Relaxed surfaces of GaTi36O18 (P3m1)

Miller indices refer to the conventional cell with roughly a = 3.0 Å, c = 89.3 Å. A slab's termination, or an adsorbate's site, needn't be the most stable one. Unless it was free, the lattice is the bulk crystal's, which may come from another functional.

A (0001) slab (1 Ga, 18 O and 36 Ti atoms), relaxed in r2SCAN with the first 50 atoms held:
55
Lattice="2.9539 0 0 -1.477 2.5582 0 0 0 101.9856" pbc="T T F"
Ti 0 1.705 11.698
O 0 0 13.013
Ti 1.477 0.853 14.3
Ti 0 1.705 16.524
O 0 0 17.816
Ti 1.477 0.853 19.109
Ti 0 1.705 21.337
O 0 0 22.627
Ti 1.477 0.853 23.918
Ti 0 1.705 26.144
O 0 0 27.437
Ti 1.477 0.853 28.73
Ti 0 1.705 30.954
O 0 0 32.247
Ti 1.477 0.853 33.541
Ti 0 1.705 35.765
O 0 0 37.057
Ti 1.477 0.853 38.35
Ti 0 1.705 40.576
O 0 0 41.868
Ti 1.477 0.853 43.16
Ti 0 1.705 45.385
O 0 0 46.678
Ti 1.477 0.853 47.971
Ti 0 1.705 50.195
O 0 0 51.488
Ti 1.477 0.853 52.782
Ti 0 1.705 55.006
O 0 0 56.299
Ti 1.477 0.853 57.591
Ti 0 1.705 59.817
O 0 0 61.109
Ti 1.477 0.853 62.401
Ti 0 1.705 64.626
O 0 0 65.919
Ti 1.477 0.853 67.211
Ti 0 1.705 69.436
O 0 0 70.73
Ti 1.477 0.853 72.023
Ti 0 1.705 74.247
O 0 0 75.539
Ti 1.477 0.853 76.832
Ti 0 1.705 79.058
O 0 0 80.35
Ti 1.477 0.853 81.642
Ti 0 1.705 83.867
O 0 0 85.161
Ti 1.477 0.853 86.455
Ti 0 1.705 88.676
O 0 0 89.966
Ga 0 0 7.26
Ti 1.477 0.853 9.487
Ti 1.477 0.853 91.227
Ti 0 1.705 93.619
O 0 0 94.471

A (10-17) slab (5 Ga, 90 O and 180 Ti atoms), relaxed in r2SCAN with the first 104 atoms held:
275
Lattice="2.9539 0 0 1.477 91.0241 0 0 0 27.2233" pbc="T T F"
Ti 2.954 10.026 11.323
O 2.954 1.529 11.358
Ti 1.477 32.261 11.436
O 1.477 40.762 11.403
Ti 1.477 49.264 11.369
O 2.954 79.998 11.448
Ti 2.954 71.501 11.482
Ti 1.477 7.673 11.721
O 1.477 16.175 11.687
Ti 1.477 24.676 11.654
O 2.954 55.415 11.733
Ti 2.954 63.915 11.7
Ti 2.954 46.914 11.767
Ti 1.477 0.073 11.935
O 2.954 30.827 12.018
Ti 2.954 39.327 11.984
Ti 1.477 78.565 12.03
Ti 2.954 22.327 12.052
Ti 1.477 61.567 12.098
O 1.477 70.067 12.064
O 2.954 6.239 12.303
Ti 2.954 14.739 12.269
O 1.477 45.479 12.349
Ti 1.477 53.979 12.315
Ti 1.477 88.739 12.332
Ti 1.477 36.978 12.383
Ti 2.954 76.22 12.429
O 2.954 84.576 12.366
O 1.477 20.891 12.634
Ti 1.477 29.392 12.6
Ti 2.954 68.632 12.646
Ti 1.477 12.389 12.667
Ti 2.954 51.629 12.713
O 2.954 60.131 12.68
Ga 2.954 86.498 12.752
Ti 1.477 4.804 12.885
Ti 2.954 44.044 12.931
Ti 2.954 27.042 12.998
O 2.954 35.543 12.964
Ti 1.477 66.282 13.044
O 1.477 74.784 13.011
Ti 1.477 83.313 12.983
O 2.954 10.955 13.249
Ti 2.954 19.455 13.215
Ti 2.954 2.456 13.283
Ti 1.477 41.695 13.329
O 1.477 50.195 13.295
Ti 1.477 58.695 13.261
Ti 2.954 80.949 13.378
Ti 1.477 34.107 13.546
Ti 1.477 17.107 13.614
O 1.477 25.607 13.58
O 2.954 64.847 13.626
Ti 2.954 73.347 13.592
Ti 2.954 56.346 13.66
Ti 1.477 9.522 13.831
O 1.477 1.026 13.866
Ti 2.954 31.758 13.944
O 2.954 40.259 13.911
Ti 2.954 48.761 13.877
Ti 1.477 70.998 13.99
O 1.477 79.495 13.956
Ti 2.954 7.17 14.229
O 2.954 15.672 14.195
Ti 2.954 24.173 14.162
O 1.477 54.911 14.241
Ti 1.477 63.412 14.208
Ti 1.477 46.411 14.275
Ti 1.477 90.593 14.443
O 1.477 30.323 14.526
Ti 1.477 38.823 14.492
Ti 2.954 78.062 14.538
Ti 1.477 21.824 14.56
Ti 2.954 61.064 14.606
O 2.954 69.564 14.572
O 1.477 5.735 14.811
Ti 1.477 14.236 14.777
Ti 2.954 53.476 14.823
Ti 2.954 88.236 14.84
Ti 2.954 36.475 14.891
O 2.954 44.975 14.857
Ti 1.477 75.717 14.937
O 1.477 84.073 14.875
O 2.954 20.387 15.142
Ti 2.954 28.889 15.108
Ti 2.954 11.885 15.175
Ti 1.477 51.126 15.221
O 1.477 59.628 15.188
Ti 1.477 68.129 15.154
Ga 1.477 85.995 15.26
Ti 2.954 4.301 15.393
Ti 1.477 43.54 15.439
Ti 1.477 26.539 15.506
O 1.477 35.04 15.473
O 2.954 74.28 15.519
Ti 2.954 82.81 15.491
Ti 2.954 65.779 15.552
Ti 1.477 18.952 15.723
Ti 1.477 1.953 15.791
O 1.477 10.452 15.757
Ti 2.954 41.192 15.837
O 2.954 49.692 15.803
Ti 2.954 58.191 15.769
Ti 1.477 80.446 15.886
O 2.954 85.552 7.346
Ti 1.477 37.872 7.589
Ti 2.954 77.1 7.627
Ti 1.477 30.489 7.658
Ti 2.954 69.728 7.704
O 1.477 21.726 7.781
O 2.954 36.509 7.789
O 2.954 60.965 7.826
O 1.477 75.743 7.834
Ga 2.954 87.47 7.827
Ti 1.477 5.948 7.939
Ti 1.477 13.286 7.866
Ti 2.954 52.522 7.914
Ti 2.954 45.167 7.989
Ti 1.477 84.523 8.023
O 2.954 11.926 8.065
Ti 2.954 28.103 8.065
O 1.477 51.161 8.115
Ti 1.477 67.342 8.111
Ti 2.954 20.647 8.276
Ti 1.477 59.887 8.322
Ti 2.954 3.518 8.356
O 1.477 26.685 8.4
Ti 1.477 42.78 8.396
O 2.954 65.924 8.446
Ti 2.954 82.005 8.462
O 1.477 2.109 8.648
Ti 1.477 35.274 8.565
Ti 2.954 74.507 8.612
Ti 1.477 18.149 8.693
Ti 2.954 57.388 8.739
Ti 1.477 10.694 8.848
O 2.954 41.412 8.867
Ti 2.954 49.926 8.896
O 1.477 80.638 8.924
Ti 2.954 32.753 8.966
Ti 1.477 71.99 9.012
O 2.954 16.808 9.154
Ti 2.954 25.386 9.184
O 1.477 56.048 9.199
Ti 1.477 64.625 9.23
Ti 2.954 8.176 9.257
Ti 1.477 47.415 9.303
Ti 2.954 0.843 9.439
Ti 1.477 22.93 9.441
Ti 1.477 39.943 9.376
Ti 2.954 79.173 9.416
O 1.477 31.362 9.516
Ti 2.954 62.169 9.487
O 2.954 70.601 9.563
Ti 1.477 15.348 9.657
Ti 2.954 54.588 9.702
O 1.477 6.788 9.805
Ti 2.954 89.306 9.753
Ti 2.954 37.452 9.869
O 2.954 46.02 9.852
Ti 1.477 76.688 9.917
O 1.477 85.106 9.867
O 2.954 21.429 10.138
Ti 2.954 29.941 10.102
Ti 1.477 69.18 10.148
Ti 2.954 12.865 10.152
Ti 1.477 52.104 10.2
O 1.477 60.668 10.184
Ga 1.477 87.046 10.307
Ti 2.954 5.365 10.379
Ti 1.477 44.595 10.433
Ti 1.477 27.531 10.492
O 1.477 36.031 10.5
Ti 2.954 66.77 10.539
O 2.954 75.269 10.548
Ti 2.954 83.793 10.5
Ti 1.477 19.957 10.737
Ti 1.477 2.947 10.768
O 1.477 11.455 10.783
O 2.954 50.693 10.83
Ti 2.954 59.196 10.783
Ti 2.954 42.201 10.85
Ti 1.477 81.451 10.901
Ti 2.954 34.582 11.029
Ti 2.954 17.601 11.138
O 2.954 26.128 11.107
Ti 1.477 73.823 11.075
Ti 1.477 56.841 11.184
O 1.477 65.367 11.153
Ti 2.954 33.611 16.021
Ti 2.954 16.634 16.13
O 2.954 25.087 16.052
O 1.477 64.327 16.098
Ti 1.477 72.853 16.07
Ti 1.477 55.874 16.176
O 2.954 0.503 16.336
Ti 2.954 9.032 16.307
Ti 1.477 31.256 16.423
O 1.477 39.756 16.366
Ti 1.477 48.27 16.353
O 2.954 79 16.422
Ti 2.954 70.494 16.47
Ti 1.477 6.684 16.705
O 1.477 15.19 16.658
Ti 1.477 23.685 16.668
O 2.954 54.429 16.704
Ti 2.954 62.925 16.714
Ti 2.954 45.916 16.757
O 2.954 29.785 17.022
Ti 2.954 38.34 16.997
Ti 1.477 77.571 17.044
Ti 2.954 90.114 17.027
Ti 2.954 21.275 17.057
Ti 1.477 60.515 17.103
O 1.477 69.023 17.069
O 2.954 5.22 17.304
Ti 2.954 13.775 17.29
Ti 1.477 53.013 17.337
O 1.477 44.452 17.351
Ti 1.477 87.651 17.415
Ti 1.477 35.859 17.502
O 1.477 19.855 17.642
Ti 2.954 75.092 17.55
O 2.954 83.492 17.576
Ti 1.477 28.284 17.719
O 2.954 59.094 17.688
Ga 2.954 85.489 17.736
Ti 1.477 11.292 17.786
Ti 2.954 50.524 17.833
Ti 2.954 67.523 17.765
Ti 1.477 82.221 17.932
Ti 1.477 3.744 17.993
Ti 2.954 25.829 17.976
O 2.954 34.403 18.005
Ti 2.954 42.971 18.024
Ti 1.477 65.067 18.022
O 1.477 73.64 18.057
Ti 2.954 1.332 18.226
Ti 2.954 18.466 18.193
Ti 1.477 57.704 18.239
O 2.954 9.835 18.288
Ti 1.477 40.518 18.297
O 1.477 49.068 18.337
Ti 2.954 79.761 18.352
Ti 1.477 33.064 18.466
Ti 2.954 72.299 18.513
Ti 1.477 15.95 18.595
Ti 2.954 55.187 18.641
Ti 1.477 8.497 18.753
O 1.477 24.531 18.76
Ti 2.954 47.729 18.796
O 2.954 63.77 18.807
Ti 2.954 30.565 18.885
Ti 1.477 69.802 18.932
O 1.477 0.093 19.051
Ti 2.954 23.113 19.095
O 2.954 39.273 19.074
Ti 1.477 62.352 19.141
O 1.477 78.522 19.116
Ti 2.954 6.008 19.171
Ti 1.477 45.228 19.22
Ti 1.477 37.907 19.291
Ti 2.954 77.156 19.33
O 2.954 14.717 19.374
O 1.477 29.488 19.381
O 1.477 53.954 19.42
O 2.954 68.724 19.427
Ti 1.477 20.728 19.501
Ti 2.954 59.966 19.547
Ti 1.477 89.726 19.463
Ti 1.477 13.356 19.575
Ti 2.954 52.592 19.62
O 1.477 4.933 19.668
O 2.954 44.163 19.718
Ti 2.954 87.508 19.71
